Relaxed crystal structures

MnZr3N5 (P63/mmc), relaxed in r2SCAN:
{"group": "P6_3/mmc", "cell": {"a": 3.465, "c": 20.741}, "sites": [["Mn", "2b", 0, 1, 0.25], ["Zr", "2a", 0, 0, 0], ["Zr", "4f", "1/3", "2/3", 0.6357], ["N", "2d", "-1/3", "1/3", 0.25], ["N", "4e", 0, 0, 0.1568], ["N", "4f", "1/3", "2/3", 0.0544]]}

MnZr3N5 (P21/m), relaxed in r2SCAN:
{"group": "P2_1/m", "cell": {"a": 3.173, "b": 12.948, "c": 5.275, "beta": 103.27}, "sites": [["Mn", "2a", 0, 0, 0], ["Zr", "2e", 0.3954, 0.25, 0.9351], ["Zr", "4f", 0.2826, 0.6076, 0.5432], ["N", "2e", 0.8017, 0.25, 0.6596], ["N", "4f", 0.0752, 0.1433, 0.1676], ["N", "4f", 0.311, 0.0525, 0.7194]]}

MnZr3N5 (P21/c), relaxed in r2SCAN:
{"group": "P2_1/c", "cell": {"a": 5.398, "b": 13.422, "c": 6.111, "beta": 106.79}, "sites": [["Zr", "2a", 0, 0, 0], ["Zr", "2c", 0, 0, 0.5], ["Mn", "4e", 0.5156, 0.6139, 0.1273], ["Zr", "4e", 0.512, 0.6212, 0.6288], ["Zr", "4e", 0.9875, 0.2466, 0.2494], ["N", "4e", 0.7012, 0.2489, 0.4262], ["N", "4e", 0.2091, 0.1457, 0.0657], ["N", "4e", 0.2065, 0.1465, 0.5425], ["N", "4e", 0.7269, 0.0495, 0.184], ["N", "4e", 0.7381, 0.0584, 0.6808]]}

MnZr3N5 (P1), relaxed in r2SCAN:
{"group": "P1", "cell": {"a": 3.263, "b": 5.373, "c": 6.959, "alpha": 81.61, "beta": 75.81, "gamma": 77.19}, "sites": [["Mn", "1a", 0.6, 0.2, 0.6], ["Zr", "1a", 0.7955, 0.6359, 0.7978], ["Zr", "1a", 0.4276, 0.7801, 0.3863], ["Zr", "1a", 0.2082, 0.3458, 0.1646], ["N", "1a", 0.3815, 0.3551, 0.8504], ["N", "1a", 0.2646, 0.9026, 0.6853], ["N", "1a", 0.9668, 0.4982, 0.4846], ["N", "1a", 0.816, 0.0648, 0.3138], ["N", "1a", 0.6519, 0.6024, 0.1157]]}

MnZr3N5 (C2/m), relaxed in r2SCAN:
{"group": "C2/m", "cell": {"a": 10.324, "b": 3.117, "c": 13.752, "beta": 109.6}, "sites": [["Mn", "4i", 0.1631, 0, 0.5515], ["Zr", "4i", 0.2056, 0, 0.2008], ["Zr", "4i", 0.3956, 0, 0.0596], ["Zr", "4i", 0.4752, 0, 0.6536], ["N", "2a", 0, 0, 0], ["N", "2d", 0, 0.5, 0.5], ["N", "4i", 0.1393, 0, 0.6908], ["N", "4i", 0.1823, 0, 0.408], ["N", "4i", 0.2277, 0, 0.8998], ["N", "4i", 0.4375, 0, 0.7969]]}

MnZr3N5 (C2/m), relaxed in r2SCAN:
{"group": "C2/m", "cell": {"a": 10.354, "b": 3.113, "c": 51.923, "beta": 92.44}, "sites": [["N", "2a", 0, 0, 0], ["N", "2c", 0, 0, 0.5], ["Zr", "4i", 0.3717, 0, 0.015], ["N", "4i", 0.7341, 0, 0.0248], ["N", "4i", 0.4842, 0, 0.0509], ["Zr", "4i", 0.1265, 0, 0.0507], ["N", "4i", 0.7444, 0, 0.0769], ["Zr", "4i", 0.3861, 0, 0.0867], ["N", "4i", 0.02, 0, 0.1022], ["Zr", "4i", 0.6555, 0, 0.1167], ["N", "4i", 0.2974, 0, 0.1265], ["N", "4i", 0.5593, 0, 0.1528], ["Zr", "4i", 0.9167, 0, 0.1521], ["N", "4i", 0.311, 0, 0.1786], ["Zr", "4i", 0.6734, 0, 0.1884], ["N", "4i", 0.0472, 0, 0.2044], ["Zr", "4i", 0.4168, 0, 0.2183], ["N", "4i", 0.7788, 0, 0.2282], ["N", "4i", 0.5273, 0, 0.2546], ["Zr", "4i", 0.1703, 0, 0.2534], ["N", "4i", 0.7861, 0, 0.2803], ["Zr", "4i", 0.4288, 0, 0.2899], ["N", "4i", 0.0603, 0, 0.3064], ["Zr", "4i", 0.6977, 0, 0.3197], ["N", "4i", 0.3399, 0, 0.3301], ["N", "4i", 0.603, 0, 0.3561], ["Zr", "4i", 0.9589, 0, 0.3547], ["N", "4i", 0.3564, 0, 0.382], ["Zr", "4i", 0.712, 0, 0.391], ["N", "4i", 0.0847, 0, 0.4067], ["Mn", "4i", 0.4509, 0, 0.417], ["N", "4i", 0.8175, 0, 0.4303], ["Mn", "4i", 0.1769, 0, 0.4418], ["N", "4i", 0.5391, 0, 0.4528], ["Mn", "4i", 0.9065, 0, 0.4646], ["N", "4i", 0.2731, 0, 0.4761], ["Mn", "4i", 0.6349, 0, 0.4882]]}

MnZr3N5 (C2/m), relaxed in r2SCAN:
{"group": "C2/m", "cell": {"a": 16.69, "b": 3.244, "c": 8.72, "beta": 100.72}, "sites": [["Zr", "2a", 0, 0, 0], ["Zr", "2c", 0, 0, 0.5], ["Zr", "4i", 0.6112, 0, 0.2837], ["Zr", "4i", 0.8059, 0, 0.3845], ["Mn", "4i", 0.3135, 0, 0.0405], ["N", "4i", 0.7893, 0, 0.1277], ["N", "4i", 0.5891, 0, 0.0358], ["N", "4i", 0.028, 0, 0.2642], ["N", "4i", 0.2109, 0, 0.365], ["N", "4i", 0.4011, 0, 0.4529]]}

MnZr3N5 (Cm), relaxed in r2SCAN:
{"group": "Cm", "cell": {"a": 5.955, "b": 3.382, "c": 11.057, "beta": 90.86}, "sites": [["Mn", "2a", 0, 0, 0], ["Zr", "2a", 0.0132, 0, 0.5191], ["Zr", "2a", 0.6848, 0, 0.7768], ["Zr", "2a", 0.6951, 0, 0.2616], ["N", "2a", 0.0149, 0, 0.1705], ["N", "2a", 0.0172, 0, 0.7314], ["N", "2a", 0.3482, 0, 0.372], ["N", "2a", 0.3689, 0, 0.935], ["N", "2a", 0.6836, 0, 0.5724]]}

MnZr3N5 (C2/m), relaxed in r2SCAN:
{"group": "C2/m", "cell": {"a": 23.959, "b": 3.106, "c": 11.177, "beta": 96.22}, "sites": [["N", "2a", 0, 0, 0], ["N", "2d", 0, 0.5, 0.5], ["Zr", "4i", 0.8519, 0, 0.1817], ["Zr", "4i", 0.3522, 0, 0.6728], ["Zr", "4i", 0.9116, 0, 0.9315], ["Zr", "4i", 0.9321, 0, 0.4238], ["Zr", "4i", 0.2868, 0, 0.4018], ["Zr", "4i", 0.2762, 0, 0.8894], ["N", "4i", 0.8307, 0, 0.8167], ["N", "4i", 0.3776, 0, 0.3346], ["N", "4i", 0.8028, 0, 0.5519], ["N", "4i", 0.7756, 0, 0.2814], ["N", "4i", 0.2873, 0, 0.084], ["N", "4i", 0.3982, 0, 0.0686], ["N", "4i", 0.4348, 0, 0.8125], ["N", "4i", 0.9142, 0, 0.6114], ["N", "4i", 0.9806, 0, 0.2705], ["Mn", "4i", 0.5176, 0, 0.8698], ["Mn", "4i", 0.4686, 0, 0.6646]]}

MnZr3N5 (P2/m), relaxed in r2SCAN:
{"group": "P2/m", "cell": {"a": 8.172, "b": 4.009, "c": 7.384, "beta": 88.73}, "sites": [["Mn", "2m", 0.2478, 0, 0.403], ["Zr", "2m", 0.5861, 0, 0.2364], ["Zr", "2n", 0.7599, 0.5, 0.9042], ["Zr", "2n", 0.1041, 0.5, 0.6885], ["N", "1g", 0.5, 0, 0.5], ["N", "1b", 0, 0.5, 0], ["N", "2m", 0.3298, 0, 0.1445], ["N", "2m", 0.8309, 0, 0.3528], ["N", "2n", 0.8433, 0.5, 0.6188], ["N", "2n", 0.3436, 0.5, 0.83]]}

MnZr3N5 (P21/m), relaxed in r2SCAN:
{"group": "P2_1/m", "cell": {"a": 8.207, "b": 4, "c": 7.357, "beta": 87.18}, "sites": [["Mn", "2e", -0.0136, 0.25, 0.1419], ["Zr", "2e", 0.5041, 0.25, 0.3353], ["Zr", "2e", 0.3305, 0.25, 0.9751], ["Zr", "2e", 0.1504, 0.25, 0.532], ["N", "2e", 0.2632, 0.25, 0.2602], ["N", "2e", 0.5958, 0.25, 0.0705], ["N", "2e", 0.914, 0.25, 0.4003], ["N", "2e", 0.0802, 0.25, 0.8881], ["N", "2e", 0.4058, 0.25, 0.6249]]}

MnZr3N5 (Cm), relaxed in r2SCAN:
{"group": "Cm", "cell": {"a": 11.129, "b": 4.036, "c": 7.298, "beta": 132.58}, "sites": [["Mn", "2a", 0.248, 0, 0.845], ["Zr", "2a", 0.7628, 0, 0.1642], ["Zr", "2a", 0.6045, 0, 0.3986], ["Zr", "2a", 0.4154, 0, 0.6489], ["N", "2a", 0.5233, 0, 0.0198], ["N", "2a", 0.8488, 0, 0.5245], ["N", "2a", 0.1652, 0, 0.5144], ["N", "2a", 0.3437, 0, 0.198], ["N", "2a", 0.6647, 0, 0.7836]]}

MnZr3N5 (C2/m), relaxed in r2SCAN:
{"group": "C2/m", "cell": {"a": 10.788, "b": 4.056, "c": 11.03, "beta": 82.99}, "sites": [["N", "2a", 0, 0, 0], ["N", "2d", 0, 0.5, 0.5], ["Mn", "4i", 0.0799, 0, 0.1674], ["Zr", "4i", 0.1876, 0, 0.9076], ["N", "4i", 0.0969, 0, 0.7342], ["N", "4i", 0.2492, 0, 0.0914], ["Zr", "4i", 0.4323, 0, 0.3259], ["Zr", "4i", 0.6996, 0, 0.3989], ["N", "4i", 0.6158, 0, 0.2294], ["N", "4i", 0.7507, 0, 0.5857]]}

MnZr3N5 (P4/m), relaxed in r2SCAN:
{"group": "P4/m", "cell": {"a": 10.739, "c": 4.112}, "sites": [["N", "2e", 0, 0.5, 0], ["N", "1b", 0, 0, 0.5], ["N", "1d", 0.5, 0.5, 0.5], ["Mn", "4j", 0.0937, 0.6875, 0], ["Zr", "4j", 0.1682, 0.4204, 0], ["N", "4j", 0.0765, 0.2437, 0], ["N", "4j", 0.2596, 0.6084, 0], ["Zr", "4k", 0.0793, 0.1899, 0.5], ["N", "4k", 0.265, 0.1127, 0.5], ["Zr", "4k", 0.6014, 0.6878, 0.5], ["N", "4k", 0.7735, 0.5901, 0.5]]}

MnZr3N5 (P2/m), relaxed in r2SCAN+rVV10:
{"group": "P2/m", "cell": {"a": 8.122, "b": 4.017, "c": 7.351, "beta": 88.74}, "sites": [["Mn", "2m", 0.2473, 0, 0.4032], ["Zr", "2m", 0.5863, 0, 0.2353], ["Zr", "2n", 0.7583, 0.5, 0.9038], ["Zr", "2n", 0.1038, 0.5, 0.6893], ["N", "1g", 0.5, 0, 0.5], ["N", "1b", 0, 0.5, 0], ["N", "2m", 0.3296, 0, 0.143], ["N", "2m", 0.8326, 0, 0.3518], ["N", "2n", 0.842, 0.5, 0.618], ["N", "2n", 0.3452, 0.5, 0.8294]]}

MnZr3N5 (C2/m), relaxed in r2SCAN+rVV10:
{"group": "C2/m", "cell": {"a": 10.301, "b": 3.111, "c": 13.716, "beta": 109.62}, "sites": [["Mn", "4i", 0.163, 0, 0.5514], ["Zr", "4i", 0.2056, 0, 0.201], ["Zr", "4i", 0.3955, 0, 0.0595], ["Zr", "4i", 0.4751, 0, 0.6537], ["N", "2a", 0, 0, 0], ["N", "2d", 0, 0.5, 0.5], ["N", "4i", 0.1394, 0, 0.6909], ["N", "4i", 0.1829, 0, 0.4079], ["N", "4i", 0.2278, 0, 0.8996], ["N", "4i", 0.4378, 0, 0.7969]]}

MnZr3N5 (P21/c), relaxed in r2SCAN:
{"group": "P2_1/c", "cell": {"a": 6.879, "b": 8.82, "c": 10.041, "beta": 130.14}, "sites": [["Mn", "4e", 0.2336, 0.1245, 0.1718], ["Zr", "4e", 0.0052, 0.6274, 0.7505], ["Zr", "4e", 0.3761, 0.1184, 0.554], ["Zr", "4e", 0.3828, 0.6289, 0.5479], ["N", "4e", 0.0141, 0.1231, 0.2438], ["N", "4e", 0.2484, 0.5974, 0.6813], ["N", "4e", 0.2534, 0.1532, 0.6943], ["N", "4e", 0.3523, 0.1265, 0.0255], ["N", "4e", 0.3675, 0.6264, 0.0138]]}

GaZr3N5 (P21/c), relaxed in r2SCAN:
{"group": "P2_1/c", "cell": {"a": 7.029, "b": 8.746, "c": 10.547, "beta": 132.4}, "sites": [["Ga", "4e", 0.2718, 0.1224, 0.2262], ["Zr", "4e", 0.0094, 0.625, 0.7592], ["Zr", "4e", 0.3708, 0.1345, 0.5543], ["Zr", "4e", 0.3837, 0.6183, 0.5535], ["N", "4e", 0.0117, 0.124, 0.2554], ["N", "4e", 0.2563, 0.5928, 0.6887], ["N", "4e", 0.2455, 0.1614, 0.6846], ["N", "4e", 0.3586, 0.123, 0.0038], ["N", "4e", 0.379, 0.6271, 0.0206]]}

GaZr3N5 (P2/m), relaxed in r2SCAN:
{"group": "P2/m", "cell": {"a": 8.203, "b": 3.994, "c": 7.415, "beta": 89.43}, "sites": [["Ga", "2m", 0.2617, 0, 0.4064], ["Zr", "2m", 0.5909, 0, 0.2303], ["Zr", "2n", 0.7604, 0.5, 0.9027], ["Zr", "2n", 0.1009, 0.5, 0.692], ["N", "1g", 0.5, 0, 0.5], ["N", "1b", 0, 0.5, 0], ["N", "2m", 0.3347, 0, 0.1401], ["N", "2m", 0.8317, 0, 0.3516], ["N", "2n", 0.8424, 0.5, 0.6218], ["N", "2n", 0.3407, 0.5, 0.8334]]}

MnZr3N5 (P21/c), relaxed in r2SCAN+rVV10:
{"group": "P2_1/c", "cell": {"a": 6.867, "b": 8.814, "c": 10.011, "beta": 130.33}, "sites": [["Mn", "4e", 0.2318, 0.1245, 0.1704], ["Zr", "4e", 0.0053, 0.6274, 0.7504], ["Zr", "4e", 0.3755, 0.1182, 0.5536], ["Zr", "4e", 0.383, 0.629, 0.5474], ["N", "4e", 0.014, 0.1231, 0.2444], ["N", "4e", 0.2461, 0.5979, 0.6796], ["N", "4e", 0.2516, 0.1533, 0.6931], ["N", "4e", 0.3541, 0.1263, 0.0265], ["N", "4e", 0.3687, 0.6263, 0.0148]]}
